Relaxed surfaces of GaAlSb2 (Pmn21)

Miller indices refer to the conventional cell with roughly a = 4.3 Å, b = 8.7 Å, c = 6.1 Å. A slab's termination, or an adsorbate's site, needn't be the most stable one. Unless it was free, the lattice is the bulk crystal's, which may come from another functional.

A (010) slab (4 Al, 4 Ga and 8 Sb atoms), relaxed in r2SCAN+rVV10:
16
Lattice="4.34 0 0 0 6.1208 0 0 0 29.4958" pbc="T T F"
Sb 0 1.422 6.883
Ga 2.17 2.673 7.683
Al 0 0.106 9.221
Sb 2.17 4.685 9.36
Sb 0 1.585 11.466
Al 2.17 3.131 11.541
Ga 0 0.08 13.645
Sb 2.17 4.681 13.7
Sb 0 1.62 15.795
Ga 2.17 3.14 15.851
Al 0 0.07 17.955
Sb 2.17 4.645 18.03
Sb 0 1.624 20.136
Al 2.17 3.166 20.275
Ga 0 5.733 21.813
Sb 2.17 4.482 22.613

A (100) slab (6 Al, 6 Ga and 12 Sb atoms), relaxed in r2SCAN+rVV10:
24
Lattice="6.1208 0 0 0 8.678 0 0 0 25.1299" pbc="T T F"
Sb 4.666 3.237 6.856
Sb 4.707 7.608 6.88
Ga 3.408 1.075 7.663
Al 3.427 5.428 7.666
Al 5.979 3.249 9.19
Ga 5.99 7.607 9.222
Sb 1.394 5.432 9.342
Sb 1.413 1.082 9.362
Sb 4.494 3.245 11.426
Sb 4.507 7.597 11.439
Ga 2.968 1.075 11.528
Al 2.953 5.425 11.523
Al 6.013 3.253 13.607
Ga 6.028 7.603 13.602
Sb 1.446 1.081 13.691
Sb 1.433 5.433 13.704
Sb 4.454 3.246 15.788
Sb 4.473 7.596 15.768
Ga 2.93 1.071 15.908
Al 2.918 5.429 15.94
Al 0.367 3.25 17.463
Ga 0.347 7.603 17.467
Sb 1.646 1.07 18.25
Sb 1.606 5.442 18.274

A (122) slab (10 Al, 10 Ga and 20 Sb atoms), relaxed in r2SCAN+rVV10 with the first 8 atoms held:
40
Lattice="10.6194 0 0 3.5279 10.0179 0 0 0 22.9747" pbc="T T F"
Sb 3.537 1.576 11.474
Al 6.204 1.568 11.488
Sb 7.095 4.073 11.486
Ga 9.744 4.067 11.497
Ga 2.637 6.58 11.482
Sb 10.614 6.569 11.501
Sb 3.519 9.078 11.493
Al 6.184 9.085 11.482
Sb 3.408 1.735 6.897
Sb 6.964 4.231 6.866
Sb 10.524 6.727 6.887
Sb 3.416 9.24 6.917
Al 5.932 1.938 7.661
Al 9.469 4.437 7.67
Ga 13.019 6.936 7.672
Ga 5.928 9.449 7.658
Ga 2.677 2.784 9.248
Al 6.229 5.27 9.228
Al 9.766 7.775 9.238
Sb 7.114 0.281 9.327
Ga 9.772 0.273 9.266
Sb 10.643 2.783 9.345
Sb 3.556 5.29 9.344
Sb 7.093 7.798 9.322
Sb 7.106 0.272 13.642
Sb 10.637 2.779 13.64
Sb 3.557 5.3 13.636
Sb 7.106 7.801 13.646
Ga 9.759 0.27 13.729
Al 2.687 2.773 13.733
Al 6.231 5.279 13.732
Ga 9.768 7.779 13.734
Ga 5.947 1.923 15.307
Ga 9.473 4.425 15.309
Al 13.006 6.951 15.316
Al 5.928 9.459 15.314
Sb 3.449 1.734 16.091
Sb 6.975 4.21 16.084
Sb 10.485 6.725 16.081
Sb 3.408 9.261 16.085

A (110) slab (12 Al, 12 Ga and 24 Sb atoms), relaxed in r2SCAN+rVV10 with the first 20 atoms held:
48
Lattice="9.7028 0 0 0 12.2416 0 0 0 25.937" pbc="T T F"
Sb 3.87 1.541 11.022
Ga 8.746 6.119 11.034
Sb 3.87 7.662 11.022
Ga 8.746 12.24 11.034
Al 5.827 3.065 12.001
Sb 0.963 4.577 11.994
Al 5.827 9.185 12.001
Sb 0.963 10.698 11.994
Al 2.905 0.004 12.965
Sb 7.769 1.517 12.971
Al 2.905 6.125 12.965
Sb 7.769 7.638 12.971
Ga 9.689 3.058 13.932
Sb 4.862 4.602 13.944
Ga 9.689 9.179 13.932
Sb 4.862 10.722 13.944
Sb 1.929 1.541 14.903
Ga 6.804 6.119 14.915
Sb 1.929 7.662 14.903
Ga 6.804 12.24 14.915
Sb 5.158 2.015 7.086
Sb 3.201 4.099 7.78
Sb 3.053 10.449 7.915
Ga 0.666 11.383 8.101
Al 7.273 2.563 8.523
Al 8.67 9.63 8.758
Al 4.651 0.083 8.947
Sb 0.146 7.323 8.932
Sb 9.689 1.541 9.02
Al 4.519 5.632 9.443
Ga 1.994 3.113 9.997
Ga 1.883 9.121 9.961
Sb 6.685 10.812 10.038
Sb 6.848 4.624 10.078
Sb 8.682 10.721 15.843
Sb 8.83 4.661 15.9
Al 3.82 9.235 15.949
Al 3.926 3.007 15.972
Al 1.291 11.751 16.487
Sb 5.86 7.669 16.917
Sb 5.699 1.226 17.001
Al 1.156 6.192 16.974
Ga 6.85 3.522 17.208
Ga 8.237 8.705 17.43
Ga 5.176 5.272 17.833
Sb 2.785 4.352 18.032
Sb 2.589 10.231 18.168
Sb 0.632 8.134 18.83
